Relaxed surfaces of MnGeO4 (Pbcn)

Miller indices refer to the conventional cell with roughly a = 4.3 Å, b = 10.9 Å, c = 4.7 Å. A slab's termination, or an adsorbate's site, needn't be the most stable one. Unless it was free, the lattice is the bulk crystal's, which may come from another functional.

A (110) slab (12 Ge, 12 Mn and 48 O atoms), relaxed in r2SCAN+rVV10:
72
Lattice="4.6545 0 0 0 11.8215 0 0 0 25.5055" pbc="T T F"
O 3.191 5.495 6.979
O 3.791 11.405 6.979
O 1.948 1.403 7.585
O 0.38 7.313 7.585
O 4.284 2.489 7.832
O 2.698 8.399 7.832
Ge 3.462 4.056 7.941
Ge 3.52 9.967 7.941
Mn 3.399 0.795 8.361
Mn 3.583 6.706 8.36
O 1.84 3.821 8.642
O 0.487 9.731 8.642
Mn 1.156 2.099 9.024
Mn 1.172 8.01 9.024
O 4.311 5.138 9.099
O 2.671 11.048 9.099
O 0.353 0.463 9.437
O 1.975 6.374 9.437
O 2.716 1.756 9.943
O 4.266 7.667 9.943
Ge 1.184 4.831 10.136
Ge 1.144 10.742 10.136
O 0.345 3.104 10.438
O 1.983 9.015 10.438
O 2.71 4.286 11.1
O 4.272 10.197 11.1
Ge 3.495 2.574 11.457
Ge 3.487 8.485 11.457
O 0.38 5.699 11.561
O 1.947 11.61 11.561
O 4.282 0.964 11.979
O 2.7 6.875 11.979
Mn 3.489 5.23 12.504
Mn 3.493 11.141 12.505
O 1.929 2.308 12.584
O 0.398 8.219 12.584
O 4.257 3.603 12.921
O 2.725 9.513 12.921
Mn 1.162 0.681 13.001
Mn 1.166 6.591 13.001
O 1.955 4.947 13.526
O 0.372 10.857 13.526
O 2.708 0.211 13.945
O 4.274 6.122 13.945
Ge 1.168 3.337 14.048
Ge 1.159 9.248 14.048
O 0.383 1.625 14.405
O 1.944 7.536 14.405
O 2.672 2.806 15.068
O 4.31 8.717 15.068
Ge 3.511 1.08 15.37
Ge 3.471 6.991 15.37
O 0.389 4.155 15.562
O 1.939 10.066 15.562
O 2.68 5.447 16.068
O 4.302 11.358 16.068
O 1.984 0.773 16.407
O 0.344 6.684 16.406
Mn 3.483 3.812 16.482
Mn 3.499 9.723 16.482
O 4.168 2.09 16.864
O 2.814 8.001 16.864
Mn 1.072 5.116 17.145
Mn 1.256 11.027 17.145
Ge 1.135 1.855 17.564
Ge 1.193 7.766 17.564
O 1.957 3.422 17.674
O 0.371 9.333 17.674
O 4.275 4.508 17.921
O 2.707 10.419 17.921
O 0.864 0.416 18.527
O 1.464 6.327 18.526

A (110) slab (20 Ge, 20 Mn and 80 O atoms), relaxed in r2SCAN+rVV10 with the first 48 atoms held:
120
Lattice="4.6545 0 0 0 11.8215 0 0 0 33.407" pbc="T T F"
O 4.255 3.605 12.916
O 2.727 9.516 12.916
Mn 1.164 0.665 13.008
Mn 1.164 6.576 13.008
O 1.951 4.932 13.505
O 0.376 10.842 13.505
O 2.703 0.226 13.967
Ge 1.164 3.312 14.022
O 4.279 6.137 13.967
Ge 1.164 9.223 14.022
O 0.4 1.606 14.415
O 1.927 7.517 14.415
O 2.727 2.791 15.041
O 4.255 8.701 15.041
Ge 3.491 1.084 15.434
Ge 3.491 6.995 15.434
O 0.376 4.171 15.49
O 1.951 10.081 15.49
O 2.703 5.376 15.952
O 4.279 11.286 15.952
Mn 3.491 3.731 16.449
Mn 3.491 9.642 16.449
O 1.927 0.791 16.541
O 0.4 6.702 16.541
O 4.255 2.091 16.866
O 2.727 8.002 16.866
Mn 1.164 5.062 16.958
Mn 1.164 10.972 16.958
O 1.951 3.417 17.455
O 0.376 9.328 17.455
O 4.279 4.622 17.917
O 2.703 10.533 17.917
Ge 1.164 1.798 17.973
Ge 1.164 7.709 17.973
O 0.4 0.092 18.366
O 1.927 6.002 18.366
O 2.727 1.276 18.992
O 4.255 7.187 18.992
O 0.376 2.656 19.44
Ge 3.491 5.481 19.385
O 1.951 8.567 19.44
Ge 3.491 11.391 19.385
O 2.703 3.861 19.902
O 4.279 9.772 19.902
Mn 3.491 2.217 20.399
Mn 3.491 8.128 20.399
O 0.4 5.187 20.491
O 1.927 11.098 20.491
O 3.187 5.498 6.98
O 3.795 11.409 6.981
O 1.948 1.404 7.586
O 0.379 7.315 7.586
O 4.285 2.49 7.833
O 2.697 8.401 7.833
Ge 3.463 4.058 7.94
Ge 3.519 9.968 7.941
Mn 3.399 0.796 8.362
Mn 3.583 6.707 8.361
O 1.842 3.822 8.644
O 0.485 9.733 8.644
Mn 1.157 2.101 9.025
Mn 1.17 8.011 9.025
O 4.313 5.139 9.097
O 2.669 11.05 9.097
O 0.352 0.465 9.44
O 1.975 6.376 9.44
O 2.718 1.758 9.945
O 4.264 7.669 9.945
Ge 1.185 4.833 10.137
Ge 1.142 10.743 10.137
O 0.348 3.105 10.439
O 1.979 9.016 10.439
O 2.715 4.291 11.101
O 4.266 10.201 11.101
Ge 3.499 2.576 11.457
Ge 3.483 8.486 11.457
O 0.377 5.701 11.558
O 1.95 11.611 11.558
O 4.281 0.965 11.985
O 2.701 6.876 11.985
Mn 3.491 5.238 12.509
Mn 3.491 11.149 12.51
O 1.93 2.302 12.584
O 0.397 8.213 12.584
O 4.257 0.58 20.823
O 2.725 6.491 20.823
Mn 1.164 3.555 20.897
Mn 1.164 9.466 20.897
O 1.954 1.917 21.422
O 0.373 7.828 21.422
O 4.278 3.092 21.849
O 2.704 9.003 21.849
Ge 1.171 0.306 21.95
Ge 1.156 6.217 21.95
O 1.939 4.502 22.306
O 0.388 10.413 22.306
O 4.306 5.688 22.968
O 2.676 11.599 22.968
Ge 3.469 3.96 23.27
Ge 3.512 9.871 23.27
O 0.39 1.124 23.462
O 1.937 7.035 23.462
O 2.68 2.417 23.967
O 4.302 8.328 23.967
O 0.341 3.654 24.31
O 1.986 9.565 24.31
Mn 3.484 0.782 24.382
Mn 3.498 6.692 24.382
O 2.813 4.971 24.763
O 4.169 10.881 24.763
Mn 1.072 2.086 25.045
Mn 1.255 7.997 25.046
Ge 1.192 4.735 25.466
Ge 1.135 10.646 25.467
O 1.958 0.392 25.574
O 0.37 6.303 25.574
O 4.276 1.478 25.821
O 2.706 7.389 25.821
O 1.468 3.295 26.426
O 0.86 9.206 26.427
